Relaxed structures: Im-3m Na(110) on Fm-3m TiC(100)

3 cells of Na(110) on 4 of TiC(100), with [1-10] along [011]; the film is strained by +3.4% and −2.5% in the plane and +0.7% along its normal. The learned potential PET-MAD placed the film on the substrate, for up to three pairs of terminations. DFT then relaxed up to 6 Å on each side of the interface, with the rest of the substrate held and the rest of the film rigid, and the same atoms of each slab alone.

The interface (C24Na12Ti24), relaxed in r2SCAN+rVV10:
60
Lattice="-6.1178 0 0 -3.0589 -6.1178 0 0 0 35.84" pbc="T T F"
C -6.119 -3.059 6.815
C -3.06 -3.059 6.815
C -3.06 0 6.815
C -0.001 0 6.815
Ti -7.649 -4.588 6.916
Ti -4.59 -4.588 6.916
Ti -4.59 -1.529 6.916
Ti -1.531 -1.529 6.916
Ti -6.119 -6.116 9.005
Ti -3.06 -6.116 9.005
C -7.649 -4.589 8.989
C -4.59 -4.589 8.989
Ti -6.119 -3.057 9.005
Ti -3.06 -3.057 9.005
C -4.59 -1.53 8.989
C -1.531 -1.53 8.989
Ti -7.648 -4.586 11.15
Ti -4.589 -4.586 11.15
C -6.118 -3.06 11.142
C -3.059 -3.06 11.142
Ti -4.589 -1.527 11.15
Ti -1.531 -1.527 11.15
C -3.059 -0.001 11.142
C 0 -0.001 11.142
Ti -6.12 -6.117 13.292
Ti -3.059 -6.117 13.292
C -7.648 -4.587 13.317
C -4.589 -4.587 13.321
Ti -6.119 -3.058 13.292
Ti -3.059 -3.058 13.292
C -4.589 -1.528 13.318
C -1.531 -1.529 13.32
Ti -7.649 -4.585 15.427
Ti -4.59 -4.588 15.423
Ti -4.59 -1.531 15.426
Ti -1.531 -1.526 15.424
C -6.118 -6.117 15.483
C -3.062 -6.117 15.483
C -6.119 -3.058 15.485
C -3.061 -3.057 15.485
Ti -9.172 -6.115 17.52
Ti -6.126 -6.115 17.52
Ti -6.122 -3.059 17.525
Ti -3.058 -3.058 17.524
C -7.649 -4.586 17.675
C -4.59 -4.589 17.721
C -4.59 -1.53 17.691
C -1.531 -1.524 17.716
Na -7.658 -4.393 20.202
Na -4.594 -2.148 20.204
Na -1.538 -0.359 20.202
Na -4.645 -4.327 23.129
Na -1.59 -2.3 23.179
Na -4.646 -0.248 23.198
Na -7.728 -4.328 26.184
Na -4.669 -2.289 26.184
Na -1.611 -0.25 26.184
Na -4.669 -4.324 29.159
Na -1.61 -2.285 29.159
Na -4.669 -0.246 29.159

The strained slab of Im-3m Na(110) alone (Na12), relaxed in r2SCAN+rVV10:
12
Lattice="-6.1178 0 0 -3.0589 -6.1178 0 0 0 22.4" pbc="T T F"
Na -7.669 -4.323 6.759
Na -4.613 -2.285 6.76
Na -1.553 -0.248 6.767
Na -4.65 -4.319 9.69
Na -1.593 -2.283 9.697
Na -4.649 -0.242 9.697
Na -7.728 -4.318 12.666
Na -4.669 -2.279 12.666
Na -1.611 -0.24 12.666
Na -4.669 -4.314 15.641
Na -1.61 -2.275 15.641
Na -4.669 -0.235 15.641
